Relaxed structures from a DFT study of a Si dangling bond (backed by one Ge, one O and one Si) near the interface of HfO2/SiO2 on Si0.5Ge0.5(001) strained to Si

They can include metastable forms and reference structures, such as a clean host or a free molecule. Learned potentials proposed many of the starting structures, and made any amorphous part.

A reaction's end (Ge40H4Hf33O130Si82), relaxed in HSE06:
289
Lattice="10.8885 0 0 0 10.8885 0 1.0953 -0.3708 38.3968" pbc="T T T"
H 1.588 0.244 0.123
Si 1.39 1.711 0.076
O 2.866 2.414 0.065
O 8.344 8.074 0.123
Si 3.959 3.643 0.213
Si 2.002 6.996 0.239
Si 9.492 9.222 0.182
Si 7.508 1.774 0.431
Si 7.18 6.981 0.394
Si 9.131 3.59 0.468
Si 0.258 8.05 1.46
Si 8.488 -0.009 1.577
Si 5.672 2.658 1.584
Si 3.016 5.369 1.558
Ge 5.554 8.273 1.603
Ge 0.089 2.735 1.714
Si 8.305 5.382 1.705
Si 3.479 10.435 1.806
Ge 1.643 9.407 2.922
Si 4.407 1.287 3.042
Ge 1.592 4.104 3.009
Ge 4.34 6.728 3.017
Si 9.811 6.725 2.952
Ge 7.08 9.538 2.999
Ge 9.783 1.23 3.122
Ge 6.969 4.015 3.088
Si 2.963 2.649 4.338
Si 8.455 8.098 4.325
Si 8.407 2.657 4.443
Si 0.209 5.407 4.43
Si 2.973 8.083 4.414
Ge 5.673 5.411 4.514
Ge 0.336 10.769 4.451
Si 5.711 10.83 4.466
Ge 1.662 1.333 5.84
Ge 7.074 1.299 5.849
Ge 4.238 4.012 5.823
Si 9.764 4.024 5.814
Ge 1.606 6.74 5.814
Ge 7.111 6.808 5.84
Ge 9.752 9.434 5.808
Si 4.327 9.454 5.807
Si 3.006 -0.064 7.214
Si 8.448 -0.05 7.22
Si 0.216 2.665 7.212
Ge 5.667 2.674 7.224
Si 2.953 5.413 7.235
Si 8.437 5.381 7.215
Ge 0.236 8.089 7.248
Si 5.671 8.121 7.226
Si 9.765 1.301 8.611
Ge 1.602 4.036 8.606
Ge 7.046 4.054 8.633
Si 4.325 6.744 8.61
Ge 1.62 9.491 8.63
Ge 7.082 9.476 8.607
Ge 4.313 1.311 8.656
Ge 9.738 6.738 8.672
Si 11.066 -0.078 9.997
Si 8.395 2.638 9.994
Si 2.996 2.74 10.022
Si 5.646 5.394 10.022
Si 3.002 8.111 9.997
Ge 5.734 -0.035 10.053
Ge 11.129 5.376 10.079
Si 8.408 8.137 10.06
Ge 1.6 1.31 11.27
Ge 9.669 4.013 11.431
Ge 1.639 6.8 11.442
Ge 7.016 6.755 11.412
Ge 4.351 9.464 11.426
Ge 7.084 1.337 11.52
Si 4.346 4.059 11.468
Si 9.736 9.486 11.464
Si 2.983 0.034 12.671
Ge 11.088 2.583 12.723
Si 8.349 5.418 12.834
Si 3.026 5.462 12.834
Si 11.104 8.135 12.819
Si 8.386 -0.106 12.928
Si 5.668 2.694 12.896
Ge 5.714 8.124 12.924
Ge 1.593 4.029 14.02
Ge 1.663 9.559 14.054
Si 4.291 1.268 14.18
Si 9.735 6.774 14.176
Ge 9.782 1.237 14.274
Ge 7.005 4.081 14.324
Ge 4.248 6.84 14.389
Ge 7.072 9.473 14.484
Si 2.677 2.469 15.381
Si 10.938 5.174 15.354
Si 0.589 0.148 15.523
Si 8.738 2.938 15.502
Si 5.103 10.393 15.531
Si 3.311 8.752 15.55
Si 5.886 5.737 15.661
Si 8.299 7.791 15.772
O 1.609 1.356 15.918
O 9.856 4.061 15.946
O 7.103 6.733 16.089
H 0.797 5.815 16.454
O 3.109 3.272 16.726
O 8.193 2.19 16.843
H 5.353 -0.025 16.923
O 11.257 10.237 16.935
O 2.551 8.66 17.03
O 5.15 5.396 17.068
O 8.993 8.047 17.244
Si 1.343 9.344 17.892
O 6.52 3.558 18.241
Si 7.896 2.717 18.341
Si 2.627 3.35 18.268
O 10.084 5.893 18.323
O 1.112 3.963 18.389
Si 5.342 4.636 18.467
Si 9.847 7.482 18.513
O 11.288 8.213 18.554
O 9.27 3.46 18.815
O 2.697 1.871 18.886
O 3.857 4.176 18.955
Si 10.55 4.475 18.971
O 2.007 10.234 19.065
O 7.482 1.505 19.294
O 5.95 5.573 19.635
Si 2.093 0.753 19.864
O 9.059 7.748 19.933
O 0.589 1.268 20.216
O 6.683 10.088 20.303
O 10.758 4.718 20.542
Si 7.552 0.555 20.582
O 9.147 0.271 20.771
Si 6.394 5.203 21.147
O 2.956 0.613 21.213
Si 10.408 1.047 21.38
O 7.838 4.553 21.418
Si 9.225 8.003 21.531
Hf 6.011 8.818 21.632
O 5.291 4.18 21.781
O 6.386 6.681 21.832
O 10.382 8.966 21.921
O 7.094 1.221 21.969
O 3.267 5.79 21.999
Hf 9.734 4.485 22.147
O 10.048 2.432 22.218
O 4.16 8.262 22.192
O 7.878 8.573 22.345
O 9.34 6.594 22.383
O 2.859 3.182 22.511
Si 3.897 4.4 22.532
O 1.569 7.73 22.48
O 11.056 0.302 22.665
Si 3.032 7.222 22.695
O 5.432 10.286 22.908
Hf 3.148 1.071 23.124
O 11.288 4.838 23.473
Hf 0.711 9.264 23.45
Hf 7.598 6.668 23.643
O 2.606 9.986 23.613
Hf 6.591 0.881 23.858
O 4.909 1.977 23.9
O 1.589 1.854 24.053
O 6.482 5.051 24.149
O 3.849 4.636 24.183
Hf 10.443 1.577 24.275
O 8.414 2.024 24.326
O 8.866 4.903 24.268
O 3.367 7.249 24.367
O 5.895 7.652 24.353
Hf 1.849 3.866 24.505
Hf 4.456 9.229 24.452
O 11.473 7.866 24.985
Hf 10.435 6.071 25.052
O 8.74 7.483 25.097
O 10.64 10.645 25.057
O 6.22 10.197 25.23
Hf 7.509 3.649 25.336
Hf 5.052 5.964 25.308
O 3.714 0.382 25.383
O 11.008 3.103 25.581
O 1.384 5.524 25.781
O 6.586 1.72 25.857
Hf 4.548 2.238 26.032
O 2.721 3.045 26.22
O 5.596 4.054 26.252
Hf 2.164 7.358 26.335
O 3.714 8.819 26.348
O 6.699 6.323 26.644
O 3.765 6.071 26.83
O 8.608 9.813 26.844
O 9.791 6.045 26.923
Hf 6.827 -0.197 27.09
Hf 8.307 7.629 27.099
Hf 10.529 10.469 27.11
O 1.456 0.813 27.17
O 7.992 3.806 27.23
O 1.288 9.164 27.194
Hf 3.021 10.517 27.227
O 9.928 1.498 27.37
Hf 0.94 2.753 27.484
O 4.697 0.944 27.668
O 6.508 8.869 27.891
Hf 6.516 4.971 28.21
O 9.984 7.985 28.335
O 1.949 6.945 28.39
O 7.265 1.192 28.513
O 10.394 3.964 28.51
O 2.245 3.831 28.641
Hf 8.878 2.554 28.701
O 4.911 3.731 28.777
Hf 3.385 5.51 28.81
O 8.028 6.23 28.851
Hf 9.961 5.908 29.064
O 5.22 6.444 29.169
O 2.777 9.769 29.193
O 10.623 10.373 29.188
Hf 0.838 8.557 29.299
Hf 5.6 1.942 29.522
O 0.923 1.914 29.657
O 7.295 3.518 29.728
Hf 5.766 8.378 29.715
O 5.41 10.535 29.97
O 3.737 1.566 30.214
O 11.069 6.99 30.434
Hf 2.349 3.014 30.52
O 9.279 1.94 30.591
O 2.905 5.144 30.697
O 7.376 8.244 30.696
Hf 3.617 10.421 30.838
Hf 10.891 0.538 30.889
O 9.525 4.741 31.013
O 4.412 8.539 31.226
O 0.898 9.41 31.206
O 5.839 2.578 31.566
Hf 7.917 3.303 31.725
O 1.946 0.905 31.888
O 1.027 3.747 31.951
Si 10.556 4.577 32.232
Si 7.706 8.453 32.26
O 3.478 3.43 32.404
O 7.072 4.983 32.435
O 9.165 7.896 32.528
Hf 11.152 7.93 32.471
O 9.879 0.135 32.577
O 2.384 7.27 32.581
O 7.46 10 32.62
Si 4.815 2.657 32.836
Hf 2.491 5.243 32.763
O 7.804 1.742 32.924
O 11.225 5.866 32.92
O 3.189 9.896 33.023
O 6.498 7.648 33.081
Si 8.41 0.289 33.223
O 4.246 1.166 33.179
Si 2.731 0.536 33.287
O 9.675 3.687 33.309
O 4.718 6.013 33.26
Hf 4.041 8.009 33.291
Si 6.362 6.004 33.428
O 5.425 3.349 34.181
O 11.177 8.739 34.284
O 1.872 0.89 34.568
O 2.449 5.24 34.721
O 8.285 0.102 34.844
O 7.127 5.928 34.866
Si 9.911 3.524 34.967
O 3.4 7.657 35.145
O 11.468 3.05 35.195
O 8.771 2.55 35.521
Si 1.884 2.131 35.621
O 3.463 2.576 35.605
O 9.561 4.972 35.556
O 9.239 7.516 35.613
Si 5.096 2.777 35.69
Si 10.753 8.147 35.715
O 6.198 1.564 35.785
Si 8.438 6.125 35.815
Si 2.441 6.476 35.757
Si 7.814 1.269 35.85
O 11.814 6.973 36.043
O 5.381 3.667 37.026
O 10.848 9.19 36.988
O 1.626 1.608 37.107
O 2.873 5.881 37.206
O 7.86 6.011 37.327
O 8.165 0.837 37.354
H 10.678 3.621 37.517
Si 5.255 9.039 38.223
O 4.058 7.878 38.27
